Relaxed structures from a DFT study of these cases:
- an O vacancy with added S near the interface of amorphous HfO2 on amorphous InGaZn4O7
- an O vacancy near the interface of amorphous HfO2 on amorphous InGaZn4O7

They can include metastable forms and reference structures, such as a clean host or a free molecule. Learned potentials proposed many of the starting structures, and made any amorphous part.

A periodic cell (Ga11Hf40In11O156SZn44, charge +2), relaxed in HSE06:
263
Lattice="11 0 0 0 11 0 0 0 26.5684" pbc="T T T"
O 4.371 8.587 0.176
O 10.939 7.1 0.514
O 2.951 6.453 0.643
In 1.464 2.482 0.848
O 9.719 9.48 0.821
O 6.746 8.94 0.943
Zn 0.179 10.756 1.036
Zn 7.338 7.081 1.095
O 6.171 5.524 1.294
Zn 5.903 1.772 1.434
O 1.276 4.446 1.46
Zn 2.853 8.331 1.49
O 1.859 9.932 1.514
In 7.982 10.474 1.542
O 5.151 10.963 1.513
O 10.866 1.551 1.994
Zn 4.43 6.004 1.979
Zn 3.313 0.033 2.193
O 7.834 1.41 2.193
Zn 10.166 7.894 2.163
O 2.625 1.837 2.46
Zn 5.524 9.12 2.545
O 5.396 3.202 2.587
Ga 9.299 2.337 2.73
O 8.887 4.097 2.666
Zn 6.908 4.347 2.689
O 8.429 7.218 2.769
O 4.223 7.77 2.911
Zn 1.486 5.152 3.203
O 3.465 5.373 3.594
O 7.043 9.951 3.579
Zn 0.976 1.801 3.705
In 3.733 3.173 3.732
O 0.106 6.482 3.652
O 10.23 9.147 3.917
O 3.973 10.544 4.04
In 9.036 5.673 4.11
O 1.715 3.484 4.405
Zn 8.191 8.628 4.392
Zn 5.763 0.165 4.46
O 9.928 1.851 4.47
O 7.088 4.854 4.612
Ga 3.574 6.996 4.636
O 2.166 8.343 4.59
Zn 10.088 10.921 4.715
Ga 0.385 7.933 4.767
O 1.253 0.281 5.099
O 5.015 2.032 5.053
Ga 2.713 10.007 5.196
Zn 6.362 3.336 5.481
O 8.258 7.179 5.671
Zn 1 4.643 5.844
O 5.011 7.358 5.762
O 10.007 4.934 5.86
Zn 9.533 3.022 6.074
O 2.341 6.049 6.115
Zn 6.511 6.119 6.065
O 8.87 10.44 6.139
O 5.961 10.788 6.462
Ga 1.173 1.327 6.642
O 0.062 7.933 6.582
Zn 4.66 1.314 6.806
O 7.744 2.397 6.761
O 0.427 2.962 6.89
O 5.372 4.473 6.875
Zn 5.261 8.925 6.878
O 3.221 9.488 6.937
Ga 7.637 0.49 6.984
Zn 3.692 5.282 7.316
In 9.438 6.548 7.319
O 2.832 1.12 7.42
Zn 10.141 9.565 7.354
Zn 1.887 7.641 7.541
O 0.125 0.265 7.738
O 7.607 5.56 8.012
In 6.589 3.665 8.432
Ga 2.581 10.477 8.513
O 5.228 2.031 8.55
Zn 0.649 3.942 8.633
O 3.393 6.808 8.598
O 10.762 5.668 8.708
O 6.126 8.324 8.678
O 7.616 0.238 8.797
O 2.61 4.104 8.813
O 9.322 8.443 8.758
O 1.435 9.075 8.953
Zn 3.281 2.324 9.217
Ga 0.206 1.011 9.425
Zn 4.277 8.302 9.508
Zn 5.699 0.492 9.617
In 6.759 6.468 9.688
O 4.12 10.256 9.674
O 10.699 2.699 9.767
O 1.983 0.787 9.851
In 7.671 9.362 9.855
O 5.392 4.894 10.086
In 3.323 5.492 10.27
In 10.821 9.069 10.304
O 7.41 3.104 10.416
Ga 10.34 5.966 10.449
O 10.034 0.097 10.461
Zn 8.252 1.333 10.501
O 8.514 6.112 10.845
O 3.983 2.073 11.075
O 0.406 7.271 11.147
O 3.652 7.428 11.22
O 6.839 10.983 11.172
Zn 5.582 3.22 11.316
O 6.532 7.799 11.324
O 8.989 9.066 11.496
In 3.304 0.011 11.592
Zn 8.465 4.304 11.647
Zn 10.803 2.697 11.698
O 10.529 4.621 11.72
O 2.649 4.783 12.073
Zn 1.999 8.059 12.06
O 1.533 9.959 12.094
Zn 2.728 2.852 12.408
Ga 5.037 7.779 12.403
Zn 9.43 10.802 12.389
O 9.13 1.798 12.487
Zn 8.319 7.522 12.481
O 4.61 9.559 12.738
Zn 6.464 10.139 12.853
O 1.002 2.033 13.017
O 5.418 3.351 13.243
Zn 0.294 5.67 13.191
O 3.671 0.891 13.53
O 8.206 4.359 13.597
O 5.159 6.486 13.709
O 9.636 6.771 13.747
O 1.642 7.143 13.735
Zn 3.355 5.405 13.763
Zn 0.997 10.937 13.798
Zn 6.316 4.854 14.029
O 7.224 8.558 13.972
O 10.085 9.934 13.98
Ga 8.752 2.678 14.099
Zn 10.923 8.178 14.226
O 7.434 0.107 14.329
O 2.856 3.371 14.441
Hf 4.532 2.301 14.741
Zn 3.818 10.296 14.698
O 10.833 4.576 14.789
Hf 0.889 2.824 15.001
S 7.107 1.508 15.107
O 1.893 9.646 15.108
O 4.291 8.499 15.314
Hf 8.572 9.57 15.413
O 9.896 2.192 15.472
Hf 9.159 5.645 15.509
O 1.127 0.931 15.566
O 3.054 5.819 15.642
O 6.989 5.864 15.59
Hf 6.08 7.722 15.551
Hf 2.386 7.718 15.698
O 4.625 0.671 16.088
O 5.016 3.791 16.123
O 0.428 7.526 16.103
O 8.711 7.685 16.068
O 8.189 3.943 16.371
O 6.723 9.553 16.465
O 10.098 9.799 16.635
O 1.688 3.346 16.822
Hf 1.141 10.487 16.992
Hf 3.285 4.547 17.152
O 5.284 6.807 17.266
Hf 8.933 2.243 17.354
Hf 6.515 4.829 17.442
Hf 5.889 0.115 17.511
O 9.783 5.846 17.51
O 2.551 8.767 17.512
Hf 10.229 7.83 17.675
O 10.514 0.915 18.027
O 2.167 0.759 18.099
O 7.833 0.603 18.228
O 2.822 6.144 18.318
O 10.202 3.357 18.438
Hf 1.026 2.288 18.523
O 4.852 4.297 18.532
Hf 4.053 7.792 18.539
O 7.56 3.3 18.629
O 8.643 8.705 18.731
O 0.206 9.478 18.741
O 4.882 9.846 18.662
O 7.468 5.992 18.829
O 5.299 1.521 19.132
O 2.349 3.796 19.201
Hf 9.119 4.896 19.338
O 0.479 7.075 19.396
Hf 9.473 10.56 19.395
O 5.59 7.559 19.896
Hf 4.185 3.263 20.12
Hf 1.775 5.633 20.119
Hf 7.645 7.768 20.22
Hf 4.426 10.952 20.345
Hf 7.21 2.08 20.439
O 2.938 7.584 20.448
Hf 1.122 8.789 20.406
O 2.492 10.293 20.426
O 9.077 1.264 20.515
O 0.819 1.995 20.516
O 10.889 4.703 20.658
O 8.52 3.748 20.933
O 8.984 6.457 20.852
O 10.963 10.409 21.037
O 3.47 1.583 21.126
O 5.87 3.479 21.117
O 8.567 9.518 21.056
O 6.305 0.348 21.163
O 3.536 4.966 21.165
Hf 10.211 2.717 21.512
Hf 4.753 7.491 21.742
Hf 1.686 0.633 21.816
O 4.645 9.557 21.861
O 10.962 8.013 22.056
O 1.397 5.991 22.246
O 6.747 8.153 22.15
Hf 10.179 5.89 22.432
O 5.813 5.959 22.608
O 7.52 2.286 22.682
Hf 9.842 9.817 22.745
O 10.903 1.214 22.849
Hf 6.418 10.162 22.812
O 1.774 9.692 22.917
O 1.795 3.33 22.988
Hf 6.624 4.101 22.962
Hf 3.017 4.758 23.147
O 10.321 3.927 23.151
O 3.517 7.219 23.322
O 8.291 5.501 23.414
Hf 1.486 7.709 23.499
O 8.247 10.833 23.481
O 4.664 3.553 23.648
O 2.371 1.014 23.75
O 8.848 8.245 23.737
Hf 7.114 7.117 24.066
O 5.679 0.557 24.164
O 10.924 6.685 24.446
Hf 0.585 2.467 24.457
O 5.927 8.845 24.499
Hf 7.756 1.482 24.636
O 10.861 9.586 24.603
Hf 4.067 1.929 24.849
O 7.266 3.586 24.936
Zn 9.195 4.115 24.892
O 2.427 5.704 24.859
O 9.565 2.049 24.992
Hf 1.877 10.435 24.956
O 5.594 6.103 25.213
O 2.192 8.431 25.263
Hf 3.912 7.16 25.476
O 2.426 2.888 25.616
Hf 9.852 8.1 25.613
O 3.668 0.046 25.739
O 0.007 4.066 25.719
O 8.17 7.048 25.878
O 0.827 0.85 26.002
Hf 5.515 10.147 26.119
O 7.277 0.287 26.236
Zn 5.951 4.404 26.227
O 5.213 2.567 26.319
Hf 1.092 5.618 26.418

A periodic cell (Ga11Hf40In11O156SZn44, charge +2), relaxed in HSE06:
263
Lattice="11 0 0 0 11 0 0 0 26.5684" pbc="T T T"
O 4.376 8.573 0.175
O 10.954 7.093 0.509
O 2.962 6.439 0.639
In 1.494 2.47 0.845
O 9.731 9.476 0.809
O 6.758 8.931 0.94
Zn 0.199 10.743 1.032
Zn 7.355 7.076 1.096
O 6.191 5.517 1.293
Zn 5.937 1.761 1.426
O 1.301 4.431 1.453
Zn 2.871 8.318 1.496
O 1.869 9.915 1.531
In 7.997 10.465 1.542
O 5.175 10.955 1.517
O 10.898 1.539 1.984
Zn 4.451 5.999 1.97
Zn 3.334 0.02 2.175
O 7.866 1.401 2.2
Zn 10.194 7.895 2.155
O 2.662 1.828 2.447
O 5.446 3.181 2.6
Zn 5.545 9.115 2.555
Ga 9.334 2.328 2.723
O 8.926 4.088 2.651
Zn 6.949 4.341 2.673
O 8.46 7.212 2.755
O 4.253 7.754 2.906
Zn 1.523 5.143 3.189
O 3.499 5.36 3.59
O 0.145 6.471 3.637
O 7.074 9.944 3.575
Zn 1.011 1.792 3.691
In 3.768 3.162 3.721
O 10.276 9.139 3.891
O 4.016 10.521 4.011
In 9.077 5.668 4.091
Zn 5.792 0.168 4.449
O 1.752 3.473 4.388
Zn 8.232 8.631 4.386
O 9.973 1.839 4.461
O 7.131 4.846 4.596
Ga 3.621 6.977 4.636
O 2.208 8.317 4.575
Ga 0.424 7.924 4.745
Zn 10.145 10.907 4.703
O 1.302 0.266 5.075
O 5.04 2.019 5.053
Ga 2.759 9.984 5.167
Zn 6.395 3.324 5.437
O 8.313 7.173 5.643
Zn 1.042 4.64 5.822
O 10.054 4.923 5.836
O 5.063 7.343 5.75
Zn 9.584 3.017 6.058
O 2.395 6.025 6.134
Zn 6.565 6.112 6.051
O 8.928 10.41 6.119
O 6.004 10.787 6.446
Ga 1.23 1.32 6.612
O 0.11 7.921 6.559
O 7.788 2.381 6.731
Zn 4.712 1.321 6.821
Ga 7.691 0.466 6.949
O 0.489 2.954 6.865
O 5.415 4.447 6.854
Zn 5.316 8.916 6.862
O 3.283 9.471 6.896
Zn 3.739 5.239 7.342
In 9.497 6.55 7.293
O 2.879 1.105 7.405
Zn 10.201 9.552 7.364
Zn 1.914 7.585 7.54
O 0.179 0.263 7.71
O 7.664 5.559 7.948
In 6.67 3.65 8.369
Ga 2.634 10.454 8.449
O 5.265 2.027 8.583
Zn 0.758 3.935 8.595
O 3.425 6.771 8.629
O 10.853 5.653 8.651
O 6.176 8.31 8.652
O 9.394 8.413 8.75
O 7.676 0.212 8.756
O 2.704 4.066 8.85
O 1.486 9.061 8.9
Zn 3.333 2.282 9.28
Ga 0.254 1.018 9.39
Zn 4.327 8.274 9.478
Zn 5.756 0.442 9.589
In 6.838 6.474 9.63
O 4.162 10.222 9.607
O 10.757 2.717 9.711
O 2.03 0.764 9.835
In 7.777 9.359 9.86
O 5.488 4.894 10.051
O 7.475 3.114 10.323
In 3.435 5.48 10.31
In 10.961 9.067 10.341
O 10.098 0.11 10.435
Zn 8.316 1.345 10.426
Ga 10.425 5.928 10.39
O 8.593 6.081 10.775
O 0.508 7.201 11.111
O 6.941 10.998 11.123
O 4.093 1.888 11.156
Zn 5.619 3.164 11.154
O 3.796 7.446 11.266
O 6.713 7.863 11.263
O 9.15 9.06 11.472
In 3.28 10.912 11.513
Zn 10.795 2.716 11.633
Zn 8.504 4.284 11.622
O 10.575 4.645 11.735
O 1.525 9.823 12.001
O 3.05 4.544 12.06
Zn 2.065 7.932 12.113
Zn 8.425 7.51 12.338
O 9.061 1.855 12.37
Ga 5.228 7.945 12.359
Zn 9.473 10.839 12.351
Zn 2.927 2.62 12.612
O 4.702 9.717 12.608
Zn 6.42 10.723 12.935
O 0.864 1.969 12.978
O 5.652 3.209 13.151
Zn 0.109 5.845 13.207
O 8.182 4.381 13.572
O 5.654 6.742 13.654
O 1.747 6.894 13.701
Zn 1.24 10.985 13.688
O 3.207 0.682 13.764
Zn 2.94 5.189 13.835
O 9.564 6.934 13.778
Zn 6.315 4.95 13.876
Ga 8.421 2.562 13.999
S 6.233 1.94 14.083
O 9.685 10.166 14.086
O 6.952 9.261 14.165
O 2.571 3.245 14.43
Zn 4.169 10.16 14.538
Zn 10.621 8.463 14.57
Hf 0.546 2.865 14.842
O 10.705 4.674 14.794
O 1.428 9.454 15.032
O 4.194 8.389 15.2
O 9.652 2.155 15.318
O 1.144 0.969 15.509
Hf 9.027 5.682 15.531
Hf 2.297 7.652 15.631
Hf 6.114 7.7 15.564
Hf 8.332 9.844 15.596
O 6.827 5.74 15.66
O 3.132 5.775 15.657
Hf 3.189 1.704 15.799
O 8.42 7.718 15.973
O 4.612 0.321 16.123
O 0.348 7.268 16.132
O 7.609 0.695 16.213
O 4.345 3.158 16.446
O 8.129 3.924 16.406
O 10.129 9.585 16.569
O 1.542 3.288 16.707
O 6.587 9.364 16.766
Hf 1.03 10.404 16.943
Hf 3.13 4.542 17.214
Hf 8.759 2.163 17.28
O 5.262 6.871 17.278
O 2.475 8.818 17.402
Hf 6.004 0.092 17.53
O 9.612 5.863 17.537
Hf 6.513 4.894 17.576
O 2.266 0.916 17.711
Hf 10.229 7.788 17.733
O 10.478 0.85 17.934
O 10.155 3.31 18.382
O 2.774 6.228 18.352
Hf 0.921 2.285 18.467
O 4.814 4.421 18.528
Hf 4.05 7.871 18.511
O 7.79 0.648 18.715
O 7.526 3.3 18.658
O 4.827 9.864 18.726
O 8.665 8.702 18.777
O 0.207 9.517 18.752
O 7.428 5.976 18.929
O 5.24 1.54 19.146
O 2.291 3.792 19.125
Hf 9.117 4.839 19.363
O 0.441 7.1 19.399
Hf 9.456 10.574 19.532
O 5.565 7.566 19.894
Hf 4.219 3.238 20.072
Hf 1.776 5.649 20.117
Hf 7.629 7.763 20.244
Hf 1.122 8.808 20.425
O 2.458 10.355 20.364
Hf 4.427 10.969 20.363
O 0.815 1.944 20.45
Hf 7.261 2.019 20.452
O 2.909 7.62 20.477
O 10.895 4.69 20.625
O 9.144 1.241 20.719
O 8.981 6.447 20.859
O 8.549 3.706 20.955
O 3.448 1.617 21.128
O 5.877 3.462 21.089
O 3.493 4.928 21.145
O 8.55 9.508 21.11
O 10.963 10.4 21.087
O 6.28 0.354 21.214
Hf 10.276 2.738 21.54
Hf 4.735 7.502 21.738
Hf 1.702 0.647 21.828
O 4.622 9.56 21.888
O 10.959 8.012 22.066
O 1.38 5.98 22.245
O 6.731 8.149 22.159
Hf 10.159 5.912 22.453
O 5.794 5.953 22.592
O 7.465 2.274 22.721
Hf 9.835 9.817 22.787
Hf 6.407 10.154 22.834
O 10.942 1.224 22.875
O 1.75 3.295 22.947
O 1.794 9.686 22.897
Hf 6.592 4.088 22.955
Hf 2.982 4.725 23.125
O 10.317 3.954 23.171
O 3.51 7.2 23.32
O 8.271 5.498 23.407
Hf 1.491 7.703 23.494
O 8.238 10.823 23.519
O 4.641 3.541 23.641
O 2.421 0.998 23.75
O 8.851 8.229 23.741
Hf 7.102 7.103 24.067
O 5.669 0.539 24.2
O 10.924 6.681 24.446
Hf 0.579 2.467 24.48
O 5.922 8.831 24.51
Hf 7.747 1.489 24.65
O 10.877 9.573 24.608
O 2.422 5.686 24.847
Hf 4.078 1.917 24.858
O 7.262 3.594 24.946
Zn 9.183 4.12 24.899
Hf 1.895 10.431 24.947
O 9.563 2.048 24.994
O 5.596 6.093 25.21
O 2.203 8.427 25.255
Hf 3.912 7.148 25.469
O 2.424 2.894 25.599
Hf 9.854 8.086 25.62
O 10.995 4.064 25.731
O 3.663 0.044 25.774
O 8.177 7.029 25.876
O 0.84 0.842 25.994
Hf 5.518 10.139 26.13
Zn 5.958 4.402 26.232
O 7.272 0.296 26.256
O 5.213 2.57 26.331
Hf 1.101 5.605 26.415

A periodic cell (Ga11Hf40In11O156SZn44, charge +1, net moment 1 μB), relaxed in HSE06:
263
Lattice="11 0 0 0 11 0 0 0 26.5684" pbc="T T T"
O 4.415 8.621 0.086
O 2.965 6.482 0.628
O 10.955 7.121 0.552
In 1.483 2.535 0.84
O 6.793 8.977 0.887
O 9.725 9.504 0.886
Zn 0.156 10.809 1.038
Zn 7.346 7.107 1.1
O 6.174 5.549 1.302
Zn 5.9 1.805 1.417
Zn 2.869 8.391 1.36
O 1.885 9.994 1.401
O 1.315 4.494 1.461
O 5.172 10.989 1.485
In 7.994 10.521 1.553
Zn 4.416 6.01 1.936
O 10.87 1.6 2.005
Zn 3.329 0.083 2.137
Zn 10.174 7.923 2.189
O 7.815 1.445 2.263
O 2.627 1.878 2.465
Zn 5.557 9.188 2.46
O 5.376 3.248 2.571
Ga 9.301 2.365 2.749
O 8.884 4.123 2.687
Zn 6.906 4.369 2.697
O 8.43 7.245 2.785
O 4.257 7.838 2.796
Zn 1.482 5.19 3.213
O 3.46 5.468 3.622
O 7.061 9.967 3.56
Zn 0.985 1.857 3.707
In 3.73 3.226 3.734
O 0.111 6.498 3.671
O 10.281 9.159 3.926
O 3.99 10.566 3.982
In 9.028 5.699 4.123
Zn 5.779 0.224 4.391
O 1.728 3.542 4.426
Zn 8.209 8.657 4.407
O 9.956 1.869 4.483
Ga 3.705 7.145 4.483
O 7.067 4.88 4.618
O 2.212 8.34 4.614
Zn 10.139 10.935 4.708
Ga 0.419 7.933 4.785
O 5.002 2.082 5.037
O 1.291 0.312 5.083
Ga 2.749 10.043 5.166
Zn 6.349 3.373 5.504
O 8.248 7.189 5.677
O 5.049 7.419 5.684
Zn 0.998 4.652 5.917
O 10 4.942 5.859
Zn 9.543 3.041 6.08
Zn 6.499 6.148 6.072
O 8.905 10.435 6.111
O 2.256 6.012 6.428
O 6.018 10.866 6.379
Ga 1.191 1.337 6.644
O 0.043 7.915 6.573
O 7.754 2.43 6.74
Zn 4.658 1.306 6.769
Zn 5.356 9.001 6.772
Ga 7.687 0.524 6.935
O 0.424 2.958 6.916
O 5.364 4.533 6.914
O 3.355 9.593 6.872
In 9.437 6.545 7.316
Zn 10.169 9.548 7.338
O 2.845 1.168 7.433
Zn 3.683 5.264 7.493
O 0.166 0.232 7.708
Zn 1.877 7.519 7.653
O 7.631 5.516 8.041
In 6.58 3.656 8.442
O 6.341 8.348 8.387
O 5.244 2.023 8.509
Ga 2.661 10.437 8.457
O 7.713 0.27 8.744
Zn 0.642 3.904 8.689
O 10.69 5.599 8.733
O 9.41 8.388 8.757
O 2.602 4.111 8.923
O 3.509 6.858 8.901
O 1.499 9.03 8.852
Zn 3.308 2.32 9.216
Ga 0.249 0.902 9.421
Zn 4.619 8.341 9.482
Zn 5.755 0.504 9.564
In 6.716 6.448 9.647
O 4.195 10.24 9.602
O 2.034 0.719 9.841
O 10.701 2.579 9.763
In 7.737 9.337 9.765
O 5.356 4.861 10.098
In 10.951 8.943 10.282
O 7.357 3.092 10.436
O 10.114 10.867 10.379
Zn 8.274 1.345 10.452
In 3.299 5.457 10.46
Ga 10.252 5.946 10.459
O 8.416 6.139 10.897
O 6.014 7.956 10.896
O 4.032 2.051 11.059
O 0.486 7.14 11.098
O 6.91 10.957 11.056
Zn 5.534 3.288 11.377
O 8.887 8.892 11.511
In 3.336 10.951 11.522
Zn 8.411 4.279 11.614
Zn 10.84 2.655 11.69
O 10.413 4.559 11.682
O 1.585 9.791 11.945
O 2.277 4.544 12.069
O 3.646 6.818 12.117
Zn 2.029 7.937 12.19
Zn 9.479 10.628 12.248
O 9.187 1.629 12.301
Zn 2.685 2.618 12.421
Zn 8.236 7.41 12.59
Ga 5.106 7.826 12.589
O 4.668 9.642 12.6
Zn 6.465 10.382 12.804
O 0.947 1.83 13.012
Zn 0.556 5.416 13.058
O 5.106 3.806 13.261
O 6.457 6.861 13.411
O 3.662 0.898 13.467
O 8.223 4.155 13.553
Zn 3.398 5.068 13.641
Zn 1.091 10.842 13.709
O 1.392 7.071 13.794
Ga 8.712 2.425 13.933
O 9.482 6.732 13.938
O 10.176 9.96 13.92
Zn 6.456 4.95 13.997
S 6.79 1.294 14.16
O 7.235 9.277 14.211
Zn 10.789 8.09 14.345
O 2.76 3.2 14.421
O 10.881 4.364 14.626
Zn 4.037 10.21 14.576
O 4.505 8.145 14.745
Hf 4.492 2.274 14.809
O 2.172 9.616 14.869
Hf 0.89 2.632 15.047
O 9.773 1.91 15.329
Hf 9.251 5.321 15.388
Hf 8.736 10.073 15.399
O 3.086 5.708 15.47
Hf 2.563 7.659 15.463
Hf 6.447 7.751 15.524
O 1.147 0.768 15.578
O 7.203 5.836 15.627
O 4.674 0.663 16.066
O 4.981 3.745 16.117
O 0.648 7.873 16.199
O 8.468 8.245 16.192
O 7.572 0.536 16.294
O 8.183 3.778 16.266
O 10.268 9.943 16.621
O 1.729 3.29 16.811
Hf 1.349 10.262 16.901
O 5.359 6.581 17.038
O 5.909 9.124 16.971
Hf 3.304 4.616 17.186
O 9.817 5.994 17.207
O 2.91 8.784 17.205
Hf 8.777 2.105 17.288
Hf 6.569 4.719 17.41
Hf 5.843 0.074 17.635
Hf 10.163 7.985 17.555
O 1.978 0.696 18.107
O 10.206 3.473 18.143
Hf 4.476 7.937 18.199
O 10.234 1 18.253
O 2.954 6.258 18.324
O 7.258 2.929 18.357
Hf 0.916 2.285 18.538
O 4.855 4.291 18.53
O 0.333 9.425 18.682
O 7.61 0.394 18.765
O 7.639 5.829 18.763
O 8.754 8.691 18.914
O 4.76 9.913 18.931
O 5.127 1.496 19.194
O 2.317 3.825 19.183
Hf 9.499 5.086 19.227
O 0.314 6.916 19.331
Hf 9.414 10.603 19.546
O 5.632 7.466 19.837
Hf 4.181 3.244 20.106
Hf 1.834 5.691 20.099
Hf 7.197 2.009 20.292
Hf 7.664 7.711 20.294
O 8.613 3.663 20.436
Hf 1.085 8.78 20.408
O 0.634 2.009 20.539
Hf 4.364 10.981 20.541
O 2.764 7.571 20.636
O 2.413 10.314 20.583
O 10.937 4.695 20.723
O 8.98 1.143 20.768
O 8.992 6.425 20.92
O 5.894 3.409 21.108
O 10.886 10.356 21.062
O 3.344 1.664 21.174
O 3.546 4.971 21.19
O 6.206 0.489 21.349
O 8.362 9.536 21.26
Hf 10.001 2.731 21.584
Hf 4.702 7.408 21.681
Hf 1.587 0.721 21.855
O 4.726 9.467 21.883
O 10.963 7.987 22.07
O 6.725 8 22.153
O 1.404 5.941 22.311
Hf 10.217 5.902 22.468
O 5.752 5.894 22.619
O 7.853 2.522 22.656
Hf 6.617 10.051 22.699
O 10.835 1.162 22.94
Hf 9.907 9.863 22.862
O 1.734 3.241 22.956
Hf 6.557 4.081 22.96
O 1.614 9.724 23.017
Hf 2.945 4.669 23.143
O 10.303 3.95 23.192
O 8.281 5.499 23.417
O 3.572 7.301 23.359
Hf 1.539 7.705 23.474
O 8.302 10.892 23.541
O 4.629 3.496 23.618
O 2.36 0.99 23.787
O 8.851 8.275 23.782
Hf 7.125 7.089 24.091
O 5.747 0.603 24.19
Hf 0.545 2.467 24.493
O 10.959 6.725 24.479
O 6.08 8.901 24.477
Hf 7.764 1.512 24.636
Hf 4.071 1.893 24.839
O 2.452 5.695 24.839
O 10.784 9.682 24.756
O 7.196 3.587 24.945
Zn 9.152 4.141 24.894
Hf 1.852 10.435 25.02
O 9.549 2.108 25.097
O 5.611 6.119 25.232
O 2.15 8.411 25.285
Hf 3.924 7.159 25.449
O 2.415 2.918 25.581
O 3.69 0.033 25.73
O 0.003 4.109 25.734
Hf 9.856 8.105 25.652
O 8.199 7.002 25.901
O 0.828 0.903 26.041
Hf 5.581 10.19 26.034
Zn 5.926 4.406 26.246
O 7.302 0.38 26.283
O 5.136 2.602 26.349
Hf 1.097 5.654 26.395
